Relaxed surfaces of HfSc3B7Hg (P-3)

Miller indices refer to the conventional cell with roughly a = 5.5 Å, c = 31.9 Å. A slab's termination, or an adsorbate's site, needn't be the most stable one. Unless it was free, the lattice is the bulk crystal's, which may come from another functional.

A (0001) slab (42 B, 6 Hf, 6 Hg and 18 Sc atoms), relaxed in r2SCAN:
72
Lattice="5.4654 0 0 -2.7327 4.7332 0 0 0 44.2304" pbc="T T F"
Hg 3.643 0 7.438
Hg 0.911 1.578 7.438
Hg -1.822 3.155 7.438
Sc 0 0 9.922
Sc 2.733 1.578 9.923
Sc 0 3.155 9.925
B -0.91 1.58 11.612
B 0.91 1.58 11.614
B -1.819 3.155 11.614
B 1.819 3.155 11.612
B -0.91 4.731 11.612
B 0.909 4.731 11.614
Sc 0 0 13.38
Sc 2.733 1.578 13.373
Hf 0 3.155 13.372
B -0.909 1.577 15.123
B 0.909 1.577 15.122
B -1.821 3.157 15.122
B 1.821 3.157 15.123
B -0.912 4.732 15.123
B 0.912 4.732 15.122
Hf 0 0 16.87
Sc 2.733 1.578 16.876
Sc 0 3.155 16.864
B 1.821 0.001 18.62
B 3.645 0.001 18.62
B 0.912 1.576 18.62
B 4.554 1.576 18.62
B 1.824 3.156 18.62
B 3.642 3.156 18.62
Sc 0 0 20.362
Hf 2.733 1.578 20.367
Sc 0 3.155 20.373
B 1.824 0 22.115
B 3.642 0 22.115
B -0.912 1.579 22.115
B 0.912 1.579 22.115
B -1.821 3.154 22.115
B 1.821 3.154 22.115
Sc 0 0 23.869
Sc 2.733 1.578 23.858
Hf 0 3.155 23.863
B -0.909 1.578 25.61
B 0.909 1.578 25.61
B -1.821 3.157 25.61
B 1.821 3.157 25.61
B -0.912 4.732 25.61
B 0.912 4.732 25.61
Hf 0 0 27.361
Sc 2.733 1.578 27.366
Sc 0 3.155 27.354
B 1.821 0.001 29.109
B 3.645 0.001 29.107
B 0.912 1.576 29.107
B 4.554 1.576 29.109
B 1.824 3.156 29.109
B 3.642 3.156 29.107
Sc 0 0 30.851
Hf 2.733 1.578 30.859
Sc 0 3.155 30.858
B 1.823 0.002 32.617
B 3.642 0.002 32.618
B 0.914 1.578 32.618
B 4.552 1.578 32.617
B 1.823 3.153 32.617
B 3.642 3.153 32.618
Sc 0 0 34.309
Sc 2.733 1.578 34.306
Sc 0 3.155 34.307
Hg 1.822 0 36.793
Hg -0.911 1.578 36.793
Hg 1.822 3.155 36.793
